Relaxed surfaces of Au2Pt2IrRu2 (Pnma)

Miller indices refer to the conventional cell with roughly a = 32.5 Å, b = 2.8 Å, c = 4.8 Å. A slab's termination, or an adsorbate's site, needn't be the most stable one. Unless it was free, the lattice is the bulk crystal's, which may come from another functional.

A (001) slab (16 Au, 8 Ir, 16 Pt and 16 Ru atoms), relaxed in r2SCAN with the first 40 atoms held:
56
Lattice="2.7578 0 0 0 32.3906 0 0 0 27.1353" pbc="T T F"
Ru 0.689 6.031 10.394
Ir 0.689 10.169 10.396
Au 0.689 17.47 10.372
Au 0.689 31.104 10.371
Pt 2.068 3.753 11.189
Pt 2.068 12.445 11.193
Pt 2.068 19.949 11.168
Pt 2.068 28.64 11.164
Au 0.689 1.275 11.985
Ru 0.689 8.099 11.988
Au 0.689 14.908 11.986
Ru 0.689 22.226 11.963
Ir 0.689 26.365 11.961
Ir 2.068 6.026 12.786
Ru 2.068 10.164 12.784
Au 2.068 17.482 12.76
Ru 2.068 24.292 12.758
Au 2.068 31.116 12.761
Pt 0.689 3.75 13.582
Pt 0.689 12.442 13.579
Pt 0.689 19.946 13.553
Pt 0.689 28.637 13.557
Ir 2.068 22.221 14.35
Au 2.068 1.287 14.375
Ru 2.068 8.097 14.378
Au 2.068 14.92 14.374
Ru 2.068 26.36 14.352
Ru 0.689 24.294 15.147
Au 0.689 31.104 15.15
Ru 0.689 6.031 15.173
Ir 0.689 10.169 15.175
Au 0.689 17.47 15.151
Pt 2.068 19.949 15.946
Pt 2.068 28.64 15.942
Pt 2.068 3.753 15.968
Pt 2.068 12.445 15.972
Ru 0.689 22.226 16.741
Ir 0.689 26.365 16.739
Au 0.689 1.275 16.763
Au 0.689 14.908 16.764
Ru 0.689 8.106 7.417
Ir 2.068 5.958 8.154
Ru 2.068 10.221 8.152
Pt 0.689 3.729 8.792
Pt 0.689 12.465 8.792
Au 2.068 1.283 9.447
Au 2.068 14.927 9.441
Ru 2.068 8.099 9.604
Ru 2.068 24.294 17.531
Au 2.068 17.478 17.688
Au 2.068 31.123 17.694
Pt 0.689 19.924 18.343
Pt 0.689 28.66 18.344
Ir 2.068 22.154 18.981
Ru 2.068 26.416 18.983
Ru 0.689 24.301 19.719

A (001) slab (16 Au, 8 Ir, 16 Pt and 16 Ru atoms), relaxed in r2SCAN with the first 44 atoms held:
56
Lattice="2.7578 0 0 0 32.3906 0 0 0 27.1353" pbc="T T F"
Ru 0.689 8.106 6.167
Ir 2.068 5.958 6.904
Ru 2.068 10.221 6.902
Pt 0.689 3.729 7.542
Pt 0.689 12.465 7.542
Au 2.068 1.283 8.197
Au 2.068 14.927 8.191
Ru 2.068 8.099 8.354
Ru 0.689 6.031 9.144
Ir 0.689 10.169 9.146
Au 0.689 17.47 9.122
Au 0.689 31.104 9.121
Pt 2.068 3.753 9.939
Pt 2.068 12.445 9.943
Pt 2.068 19.949 9.918
Pt 2.068 28.64 9.914
Au 0.689 1.275 10.735
Ru 0.689 8.099 10.738
Au 0.689 14.908 10.736
Ru 0.689 22.226 10.713
Ir 0.689 26.365 10.711
Ir 2.068 6.026 11.536
Ru 2.068 10.164 11.534
Au 2.068 17.482 11.51
Ru 2.068 24.292 11.508
Au 2.068 31.116 11.511
Pt 0.689 3.75 12.332
Pt 0.689 12.442 12.329
Pt 0.689 19.946 12.303
Pt 0.689 28.637 12.307
Au 2.068 1.287 13.125
Ru 2.068 8.097 13.128
Au 2.068 14.92 13.124
Ir 2.068 22.221 13.1
Ru 2.068 26.36 13.102
Ru 0.689 6.031 13.923
Ir 0.689 10.169 13.925
Au 0.689 17.47 13.901
Ru 0.689 24.294 13.897
Au 0.689 31.104 13.9
Pt 2.068 3.753 14.718
Pt 2.068 12.445 14.722
Pt 2.068 19.949 14.696
Pt 2.068 28.64 14.692
Ru 0.689 22.222 15.421
Ir 0.689 26.374 15.419
Au 0.689 1.317 15.673
Au 0.689 14.874 15.67
Ru 2.068 24.298 16.242
Au 2.068 17.454 16.446
Au 2.068 31.15 16.449
Pt 0.689 19.918 17.082
Pt 0.689 28.669 17.083
Ir 2.068 22.156 17.685
Ru 2.068 26.42 17.688
Ru 0.689 24.305 18.429

A (001) slab with O added as an adsorbate (32 Au, 16 Ir, 1 O, 32 Pt and 32 Ru atoms), relaxed in r2SCAN with the first 88 atoms held:
113
Lattice="5.5156 0 0 0 32.3906 0 0 0 27.1353" pbc="T T F"
Ru 0.689 8.106 6.167
Ru 3.447 8.106 6.167
Ir 2.068 5.958 6.904
Ir 4.826 5.958 6.904
Ru 2.068 10.221 6.902
Ru 4.826 10.221 6.902
Pt 0.689 3.729 7.542
Pt 3.447 3.729 7.542
Pt 0.689 12.465 7.542
Pt 3.447 12.465 7.542
Au 2.068 1.283 8.197
Au 4.826 1.283 8.197
Au 2.068 14.927 8.191
Au 4.826 14.927 8.191
Ru 2.068 8.099 8.354
Ru 4.826 8.099 8.354
Ru 0.689 6.031 9.144
Ru 3.447 6.031 9.144
Ir 0.689 10.169 9.146
Ir 3.447 10.169 9.146
Au 0.689 17.47 9.122
Au 3.447 17.47 9.122
Au 0.689 31.104 9.121
Au 3.447 31.104 9.121
Pt 2.068 3.753 9.939
Pt 4.826 3.753 9.939
Pt 2.068 12.445 9.943
Pt 4.826 12.445 9.943
Pt 2.068 19.949 9.918
Pt 4.826 19.949 9.918
Pt 2.068 28.64 9.914
Pt 4.826 28.64 9.914
Au 0.689 1.275 10.735
Au 3.447 1.275 10.735
Ru 0.689 8.099 10.738
Ru 3.447 8.099 10.738
Au 0.689 14.908 10.736
Au 3.447 14.908 10.736
Ru 0.689 22.226 10.713
Ru 3.447 22.226 10.713
Ir 0.689 26.365 10.711
Ir 3.447 26.365 10.711
Ir 2.068 6.026 11.536
Ir 4.826 6.026 11.536
Ru 2.068 10.164 11.534
Ru 4.826 10.164 11.534
Au 2.068 17.482 11.51
Au 4.826 17.482 11.51
Ru 2.068 24.292 11.508
Ru 4.826 24.292 11.508
Au 2.068 31.116 11.511
Au 4.826 31.116 11.511
Pt 0.689 3.75 12.332
Pt 3.447 3.75 12.332
Pt 0.689 12.442 12.329
Pt 3.447 12.442 12.329
Pt 0.689 19.946 12.303
Pt 3.447 19.946 12.303
Pt 0.689 28.637 12.307
Pt 3.447 28.637 12.307
Au 2.068 1.287 13.125
Au 4.826 1.287 13.125
Ru 2.068 8.097 13.128
Ru 4.826 8.097 13.128
Au 2.068 14.92 13.124
Au 4.826 14.92 13.124
Ir 2.068 22.221 13.1
Ir 4.826 22.221 13.1
Ru 2.068 26.36 13.102
Ru 4.826 26.36 13.102
Ru 0.689 6.031 13.923
Ru 3.447 6.031 13.923
Ir 0.689 10.169 13.925
Ir 3.447 10.169 13.925
Au 0.689 17.47 13.901
Au 3.447 17.47 13.901
Ru 0.689 24.294 13.897
Ru 3.447 24.294 13.897
Au 0.689 31.104 13.9
Au 3.447 31.104 13.9
Pt 2.068 3.753 14.718
Pt 4.826 3.753 14.718
Pt 2.068 12.445 14.722
Pt 4.826 12.445 14.722
Pt 2.068 19.949 14.696
Pt 4.826 19.949 14.696
Pt 2.068 28.64 14.692
Pt 4.826 28.64 14.692
Ru 0.701 22.222 15.41
Ru 3.436 22.222 15.41
Ir 0.682 26.363 15.411
Ir 3.455 26.363 15.411
Au 0.689 1.316 15.674
Au 3.448 1.316 15.674
Au 0.689 14.872 15.672
Au 3.448 14.872 15.672
Ru 2.068 24.292 16.223
Ru 4.826 24.293 16.257
Au 2.068 17.423 16.446
Au 4.826 17.453 16.45
Au 4.826 31.135 16.453
Au 2.068 31.152 16.45
Pt 0.692 19.906 17.074
Pt 3.445 19.906 17.074
Pt 0.7 28.659 17.082
Pt 3.437 28.659 17.082
Ir 2.068 22.137 17.675
Ir 4.826 22.154 17.692
Ru 2.068 26.447 17.749
Ru 4.826 26.483 17.661
Ru 0.569 24.273 18.495
Ru 3.567 24.273 18.495
O 2.068 25.298 19.352

A (001) slab with O added as an adsorbate (32 Au, 16 Ir, 1 O, 32 Pt and 32 Ru atoms), relaxed in r2SCAN with the first 88 atoms held:
113
Lattice="5.5156 0 0 0 32.3906 0 0 0 27.1353" pbc="T T F"
Ru 0.689 8.106 6.167
Ru 3.447 8.106 6.167
Ir 2.068 5.958 6.904
Ir 4.826 5.958 6.904
Ru 2.068 10.221 6.902
Ru 4.826 10.221 6.902
Pt 0.689 3.729 7.542
Pt 3.447 3.729 7.542
Pt 0.689 12.465 7.542
Pt 3.447 12.465 7.542
Au 2.068 1.283 8.197
Au 4.826 1.283 8.197
Au 2.068 14.927 8.191
Au 4.826 14.927 8.191
Ru 2.068 8.099 8.354
Ru 4.826 8.099 8.354
Ru 0.689 6.031 9.144
Ru 3.447 6.031 9.144
Ir 0.689 10.169 9.146
Ir 3.447 10.169 9.146
Au 0.689 17.47 9.122
Au 3.447 17.47 9.122
Au 0.689 31.104 9.121
Au 3.447 31.104 9.121
Pt 2.068 3.753 9.939
Pt 4.826 3.753 9.939
Pt 2.068 12.445 9.943
Pt 4.826 12.445 9.943
Pt 2.068 19.949 9.918
Pt 4.826 19.949 9.918
Pt 2.068 28.64 9.914
Pt 4.826 28.64 9.914
Au 0.689 1.275 10.735
Au 3.447 1.275 10.735
Ru 0.689 8.099 10.738
Ru 3.447 8.099 10.738
Au 0.689 14.908 10.736
Au 3.447 14.908 10.736
Ru 0.689 22.226 10.713
Ru 3.447 22.226 10.713
Ir 0.689 26.365 10.711
Ir 3.447 26.365 10.711
Ir 2.068 6.026 11.536
Ir 4.826 6.026 11.536
Ru 2.068 10.164 11.534
Ru 4.826 10.164 11.534
Au 2.068 17.482 11.51
Au 4.826 17.482 11.51
Ru 2.068 24.292 11.508
Ru 4.826 24.292 11.508
Au 2.068 31.116 11.511
Au 4.826 31.116 11.511
Pt 0.689 3.75 12.332
Pt 3.447 3.75 12.332
Pt 0.689 12.442 12.329
Pt 3.447 12.442 12.329
Pt 0.689 19.946 12.303
Pt 3.447 19.946 12.303
Pt 0.689 28.637 12.307
Pt 3.447 28.637 12.307
Au 2.068 1.287 13.125
Au 4.826 1.287 13.125
Ru 2.068 8.097 13.128
Ru 4.826 8.097 13.128
Au 2.068 14.92 13.124
Au 4.826 14.92 13.124
Ir 2.068 22.221 13.1
Ir 4.826 22.221 13.1
Ru 2.068 26.36 13.102
Ru 4.826 26.36 13.102
Ru 0.689 6.031 13.923
Ru 3.447 6.031 13.923
Ir 0.689 10.169 13.925
Ir 3.447 10.169 13.925
Au 0.689 17.47 13.901
Au 3.447 17.47 13.901
Ru 0.689 24.294 13.897
Ru 3.447 24.294 13.897
Au 0.689 31.104 13.9
Au 3.447 31.104 13.9
Pt 2.068 3.753 14.718
Pt 4.826 3.753 14.718
Pt 2.068 12.445 14.722
Pt 4.826 12.445 14.722
Pt 2.068 19.949 14.696
Pt 4.826 19.949 14.696
Pt 2.068 28.64 14.692
Pt 4.826 28.64 14.692
Ru 0.689 22.226 15.416
Ru 3.447 22.221 15.415
Ir 0.689 26.368 15.419
Ir 3.447 26.382 15.411
Au 0.689 1.315 15.673
Au 3.447 1.309 15.677
Au 0.689 14.864 15.676
Au 3.447 14.86 15.675
Ru 2.088 24.299 16.24
Ru 4.807 24.299 16.24
Au 2.068 17.415 16.445
Au 4.826 17.415 16.445
Au 2.072 31.144 16.452
Au 4.823 31.144 16.452
Pt 0.689 28.685 17.049
Pt 0.689 19.893 17.078
Pt 3.447 19.884 17.062
Pt 3.447 28.625 17.073
Ir 2.058 22.13 17.681
Ir 4.837 22.13 17.681
Ru 2.101 26.398 17.783
Ru 4.794 26.398 17.783
Ru 3.447 24.195 18.449
Ru 0.689 24.28 18.431
O 0.689 26.116 19.202

A (001) slab with F added as an adsorbate (32 Au, 1 F, 16 Ir, 32 Pt and 32 Ru atoms), relaxed in r2SCAN with the first 88 atoms held:
113
Lattice="5.5156 0 0 0 32.3906 0 0 0 27.1353" pbc="T T F"
Ru 0.689 8.106 6.167
Ru 3.447 8.106 6.167
Ir 2.068 5.958 6.904
Ir 4.826 5.958 6.904
Ru 2.068 10.221 6.902
Ru 4.826 10.221 6.902
Pt 0.689 3.729 7.542
Pt 3.447 3.729 7.542
Pt 0.689 12.465 7.542
Pt 3.447 12.465 7.542
Au 2.068 1.283 8.197
Au 4.826 1.283 8.197
Au 2.068 14.927 8.191
Au 4.826 14.927 8.191
Ru 2.068 8.099 8.354
Ru 4.826 8.099 8.354
Ru 0.689 6.031 9.144
Ru 3.447 6.031 9.144
Ir 0.689 10.169 9.146
Ir 3.447 10.169 9.146
Au 0.689 17.47 9.122
Au 3.447 17.47 9.122
Au 0.689 31.104 9.121
Au 3.447 31.104 9.121
Pt 2.068 3.753 9.939
Pt 4.826 3.753 9.939
Pt 2.068 12.445 9.943
Pt 4.826 12.445 9.943
Pt 2.068 19.949 9.918
Pt 4.826 19.949 9.918
Pt 2.068 28.64 9.914
Pt 4.826 28.64 9.914
Au 0.689 1.275 10.735
Au 3.447 1.275 10.735
Ru 0.689 8.099 10.738
Ru 3.447 8.099 10.738
Au 0.689 14.908 10.736
Au 3.447 14.908 10.736
Ru 0.689 22.226 10.713
Ru 3.447 22.226 10.713
Ir 0.689 26.365 10.711
Ir 3.447 26.365 10.711
Ir 2.068 6.026 11.536
Ir 4.826 6.026 11.536
Ru 2.068 10.164 11.534
Ru 4.826 10.164 11.534
Au 2.068 17.482 11.51
Au 4.826 17.482 11.51
Ru 2.068 24.292 11.508
Ru 4.826 24.292 11.508
Au 2.068 31.116 11.511
Au 4.826 31.116 11.511
Pt 0.689 3.75 12.332
Pt 3.447 3.75 12.332
Pt 0.689 12.442 12.329
Pt 3.447 12.442 12.329
Pt 0.689 19.946 12.303
Pt 3.447 19.946 12.303
Pt 0.689 28.637 12.307
Pt 3.447 28.637 12.307
Au 2.068 1.287 13.125
Au 4.826 1.287 13.125
Ru 2.068 8.097 13.128
Ru 4.826 8.097 13.128
Au 2.068 14.92 13.124
Au 4.826 14.92 13.124
Ir 2.068 22.221 13.1
Ir 4.826 22.221 13.1
Ru 2.068 26.36 13.102
Ru 4.826 26.36 13.102
Ru 0.689 6.031 13.923
Ru 3.447 6.031 13.923
Ir 0.689 10.169 13.925
Ir 3.447 10.169 13.925
Au 0.689 17.47 13.901
Au 3.447 17.47 13.901
Ru 0.689 24.294 13.897
Ru 3.447 24.294 13.897
Au 0.689 31.104 13.9
Au 3.447 31.104 13.9
Pt 2.068 3.753 14.718
Pt 4.826 3.753 14.718
Pt 2.068 12.445 14.722
Pt 4.826 12.445 14.722
Pt 2.068 19.949 14.696
Pt 4.826 19.949 14.696
Pt 2.068 28.64 14.692
Pt 4.826 28.64 14.692
Ru 0.68 22.232 15.414
Ru 3.457 22.232 15.414
Ir 0.683 26.366 15.416
Ir 3.454 26.366 15.416
Au 0.69 1.32 15.675
Au 3.447 1.32 15.675
Au 0.689 14.879 15.671
Au 3.447 14.879 15.671
Ru 2.068 24.296 16.236
Ru 4.826 24.295 16.253
Au 2.068 17.462 16.447
Au 4.826 17.46 16.447
Au 2.068 31.144 16.449
Au 4.826 31.149 16.45
Pt 0.682 19.932 17.085
Pt 3.455 19.932 17.085
Pt 0.682 28.661 17.085
Pt 3.455 28.661 17.085
Ir 2.068 22.125 17.662
Ir 4.826 22.183 17.692
Ru 4.826 26.385 17.695
Ru 2.068 26.455 17.661
Ru 0.773 24.316 18.481
Ru 3.364 24.316 18.481
F 2.068 24.317 20.129

A (001) slab with F added as an adsorbate (32 Au, 1 F, 16 Ir, 32 Pt and 32 Ru atoms), relaxed in r2SCAN with the first 88 atoms held:
113
Lattice="5.5156 0 0 0 32.3906 0 0 0 27.1353" pbc="T T F"
Ru 0.689 8.106 6.167
Ru 3.447 8.106 6.167
Ir 2.068 5.958 6.904
Ir 4.826 5.958 6.904
Ru 2.068 10.221 6.902
Ru 4.826 10.221 6.902
Pt 0.689 3.729 7.542
Pt 3.447 3.729 7.542
Pt 0.689 12.465 7.542
Pt 3.447 12.465 7.542
Au 2.068 1.283 8.197
Au 4.826 1.283 8.197
Au 2.068 14.927 8.191
Au 4.826 14.927 8.191
Ru 2.068 8.099 8.354
Ru 4.826 8.099 8.354
Ru 0.689 6.031 9.144
Ru 3.447 6.031 9.144
Ir 0.689 10.169 9.146
Ir 3.447 10.169 9.146
Au 0.689 17.47 9.122
Au 3.447 17.47 9.122
Au 0.689 31.104 9.121
Au 3.447 31.104 9.121
Pt 2.068 3.753 9.939
Pt 4.826 3.753 9.939
Pt 2.068 12.445 9.943
Pt 4.826 12.445 9.943
Pt 2.068 19.949 9.918
Pt 4.826 19.949 9.918
Pt 2.068 28.64 9.914
Pt 4.826 28.64 9.914
Au 0.689 1.275 10.735
Au 3.447 1.275 10.735
Ru 0.689 8.099 10.738
Ru 3.447 8.099 10.738
Au 0.689 14.908 10.736
Au 3.447 14.908 10.736
Ru 0.689 22.226 10.713
Ru 3.447 22.226 10.713
Ir 0.689 26.365 10.711
Ir 3.447 26.365 10.711
Ir 2.068 6.026 11.536
Ir 4.826 6.026 11.536
Ru 2.068 10.164 11.534
Ru 4.826 10.164 11.534
Au 2.068 17.482 11.51
Au 4.826 17.482 11.51
Ru 2.068 24.292 11.508
Ru 4.826 24.292 11.508
Au 2.068 31.116 11.511
Au 4.826 31.116 11.511
Pt 0.689 3.75 12.332
Pt 3.447 3.75 12.332
Pt 0.689 12.442 12.329
Pt 3.447 12.442 12.329
Pt 0.689 19.946 12.303
Pt 3.447 19.946 12.303
Pt 0.689 28.637 12.307
Pt 3.447 28.637 12.307
Au 2.068 1.287 13.125
Au 4.826 1.287 13.125
Ru 2.068 8.097 13.128
Ru 4.826 8.097 13.128
Au 2.068 14.92 13.124
Au 4.826 14.92 13.124
Ir 2.068 22.221 13.1
Ir 4.826 22.221 13.1
Ru 2.068 26.36 13.102
Ru 4.826 26.36 13.102
Ru 0.689 6.031 13.923
Ru 3.447 6.031 13.923
Ir 0.689 10.169 13.925
Ir 3.447 10.169 13.925
Au 0.689 17.47 13.901
Au 3.447 17.47 13.901
Ru 0.689 24.294 13.897
Ru 3.447 24.294 13.897
Au 0.689 31.104 13.9
Au 3.447 31.104 13.9
Pt 2.068 3.753 14.718
Pt 4.826 3.753 14.718
Pt 2.068 12.445 14.722
Pt 4.826 12.445 14.722
Pt 2.068 19.949 14.696
Pt 4.826 19.949 14.696
Pt 2.068 28.64 14.692
Pt 4.826 28.64 14.692
Ru 0.689 22.232 15.41
Ru 3.447 22.232 15.411
Ir 0.689 26.37 15.406
Ir 3.447 26.366 15.419
Au 0.689 1.319 15.674
Au 3.447 1.315 15.675
Au 0.689 14.88 15.669
Au 3.447 14.881 15.67
Ru 2.063 24.296 16.245
Ru 4.831 24.296 16.245
Au 2.07 17.465 16.445
Au 4.824 17.465 16.445
Au 2.07 31.141 16.449
Au 4.824 31.141 16.449
Pt 0.689 19.922 17.083
Pt 3.447 19.951 17.089
Pt 3.447 28.628 17.092
Pt 0.689 28.668 17.081
Ir 2.063 22.161 17.678
Ir 4.832 22.161 17.678
Ru 2.02 26.404 17.683
Ru 4.875 26.404 17.683
Ru 3.447 24.311 18.432
Ru 0.689 24.336 18.527
F 0.689 24.161 20.407
